Relaxed structures from a DFT study of these cases:
- gaseous AlF2Cl
- the reaction Al* + F* + HCl(g) → AlCl* + HF(g) at a top Al atom (originally bonded to 3 F and 3 O) on fluorinated α-Al2O3(0001), with 10.2 F per nm²
- the reaction AlCl* + 2 F* → Al vacancy + AlF2Cl(g) at a top Al atom (originally bonded to 3 F and 3 O) on fluorinated α-Al2O3(0001), with 10.2 F per nm²
- the reaction Al* + 3 F* → Al vacancy + AlF3(g) at a top Al atom (originally bonded to 3 F and 3 O) on fluorinated α-Al2O3(0001), with 10.2 F per nm²
- the reaction Al* + 3 F* + HCl(g) → Al vacancy + AlF2Cl(g) + HF(g) at a top Al atom (originally bonded to 3 F and 3 O) on fluorinated α-Al2O3(0001), with 10.2 F per nm²
- the reaction Al* + F* + SiCl4(g) → AlCl* + SiFCl3(g) at a top Al atom (originally bonded to 3 F and 3 O) on fluorinated α-Al2O3(0001), with 10.2 F per nm²
- the reaction Al* + 3 F* + SiCl4(g) → Al vacancy + AlF2Cl(g) + SiFCl3(g) at a top Al atom (originally bonded to 3 F and 3 O) on fluorinated α-Al2O3(0001), with 10.2 F per nm²
- a top Al atom (originally bonded to 3 F and 3 O) carrying 1 Cl (the surface has 1 F fewer) on fluorinated α-Al2O3(0001), with 10.2 F per nm²

They can include metastable forms and reference structures, such as a clean host or a free molecule. Learned potentials proposed many of the starting structures, and made any amorphous part.

A slab (Al55F25O70), relaxed in r2SCAN+rVV10 with the first 42 atoms held:
150
Lattice="12.5758 0 0 -6.2879 10.891 0 0 0 30" pbc="T T F"
F 8.126 1.446 6.001
F 3.639 3.002 6.001
F -0.848 4.56 6
F 7.23 6.113 6.001
F 2.74 7.672 6
F -1.755 9.225 6
F 6.331 10.783 6
Al 0.031 0.167 7.603
Al 8.114 1.724 7.604
Al 3.624 3.28 7.603
Al -0.867 4.836 7.604
Al 7.217 6.391 7.604
Al 2.726 7.947 7.604
Al -1.766 9.503 7.603
F 8.436 0.029 8.319
F 3.944 1.584 8.319
F -0.547 3.14 8.318
F 7.538 4.697 8.318
F 3.046 6.253 8.318
F -1.445 7.808 8.318
F 6.639 9.364 8.318
O 11.106 0.622 8.385
O 1.325 1.072 8.357
O 6.614 2.178 8.385
O 9.409 2.628 8.357
O 2.123 3.734 8.385
O 4.918 4.184 8.357
O -2.368 5.29 8.385
O 0.427 5.74 8.357
O 5.716 6.846 8.385
O -4.065 7.295 8.357
O 1.225 8.402 8.385
O 4.02 8.852 8.357
O -3.267 9.957 8.384
O -0.472 10.407 8.357
Al 5.508 1.033 9.221
Al 1.017 2.589 9.221
Al 9.102 4.145 9.221
Al 4.61 5.701 9.221
Al 0.118 7.257 9.221
Al -4.372 8.813 9.221
Al 3.712 10.369 9.221
Al 2.67 0.472 9.543
Al 10.738 2.02 9.549
Al 1.773 5.141 9.541
Al -2.722 6.696 9.534
Al 5.356 8.254 9.536
Al 0.865 9.806 9.546
Al 6.247 3.578 9.553
O -4.771 10.238 10.45
O 4.3 0.109 10.465
O 6.794 0.512 10.5
O 9.587 0.925 10.492
O -0.206 1.679 10.451
O 2.325 2.082 10.495
O 5.118 2.458 10.479
O 7.878 3.214 10.481
O 10.402 3.647 10.492
O 0.635 4.011 10.462
O 3.402 4.788 10.459
O 5.947 5.198 10.509
O 8.704 5.563 10.474
O -1.105 6.313 10.48
O 1.429 6.753 10.483
O 4.238 7.126 10.469
O 6.984 7.902 10.469
O -3.064 8.285 10.456
O -0.272 8.685 10.475
O 2.498 9.447 10.464
O 5.019 9.863 10.477
Al 0.003 0.024 11.256
Al 3.609 3.14 11.314
Al -0.857 4.653 11.308
Al 7.206 6.274 11.313
Al 2.725 7.791 11.302
Al -1.799 9.331 11.294
Al 8.043 1.553 11.354
Al 8.972 4.146 11.718
Al 0.882 2.61 11.825
Al 4.505 5.707 11.833
Al -0.001 7.248 11.816
Al -4.5 8.805 11.806
Al 3.556 10.376 11.836
Al 5.366 1.026 11.859
O -3.181 9.835 12.493
O 8.31 0.137 12.631
O 11.151 0.532 12.582
O 1.071 0.933 12.622
O 2.195 3.631 12.622
O 4.709 4.057 12.627
O 0.226 5.579 12.627
O 2.993 6.383 12.644
O 5.817 6.743 12.639
O 8.323 7.138 12.628
O -1.508 7.915 12.622
O 1.278 8.294 12.614
O 3.823 8.721 12.65
O 3.863 1.668 12.679
O 6.671 2.026 12.667
O -0.618 3.229 12.667
O -2.362 5.128 12.697
O 6.601 9.505 12.677
O 9.18 2.63 12.759
O 7.573 4.732 12.818
O -0.774 10.308 12.805
Al 2.625 0.621 13.495
Al 1.872 5.256 13.58
Al -2.569 6.763 13.561
Al 5.466 8.369 13.635
Al 0.906 9.852 13.583
Al 6.235 3.621 13.706
Al 12.373 0.023 13.816
Al 10.772 2.042 13.761
Al 3.52 3.125 13.936
Al -0.904 4.628 13.909
Al 7.108 6.297 13.948
Al 2.616 7.816 13.903
Al -2.082 9.339 13.919
Al 8.009 1.491 14.011
Al 8.924 3.994 14.361
F 6.89 0.342 14.747
O 9.573 1.044 14.744
O 2.387 1.997 14.71
O -1.218 6.159 14.716
O 1.492 6.675 14.718
O 6.904 7.874 14.738
O 2.266 9.326 14.74
O 5.096 9.777 14.735
O -0.322 1.478 14.789
F 5.037 2.726 14.756
O 7.593 3.026 14.818
O -2.038 3.561 14.778
F 0.618 4.106 14.821
O 3.185 4.676 14.751
O 5.98 5.168 14.755
F 4.199 7.267 14.8
O -2.897 8.009 14.772
F -0.392 8.852 14.809
O -3.52 10.331 14.809
F 8.666 5.681 14.854
Al 4.472 5.556 15.542
Al -0.012 7.139 15.5
Al -4.297 8.797 15.485
Al 3.552 10.346 15.478
Al 0.935 2.411 15.558
F 4.413 5.805 17.148
F -0.053 7.383 17.108
F -4.542 8.966 17.092
F 3.566 10.284 17.113
F 0.913 2.703 17.157
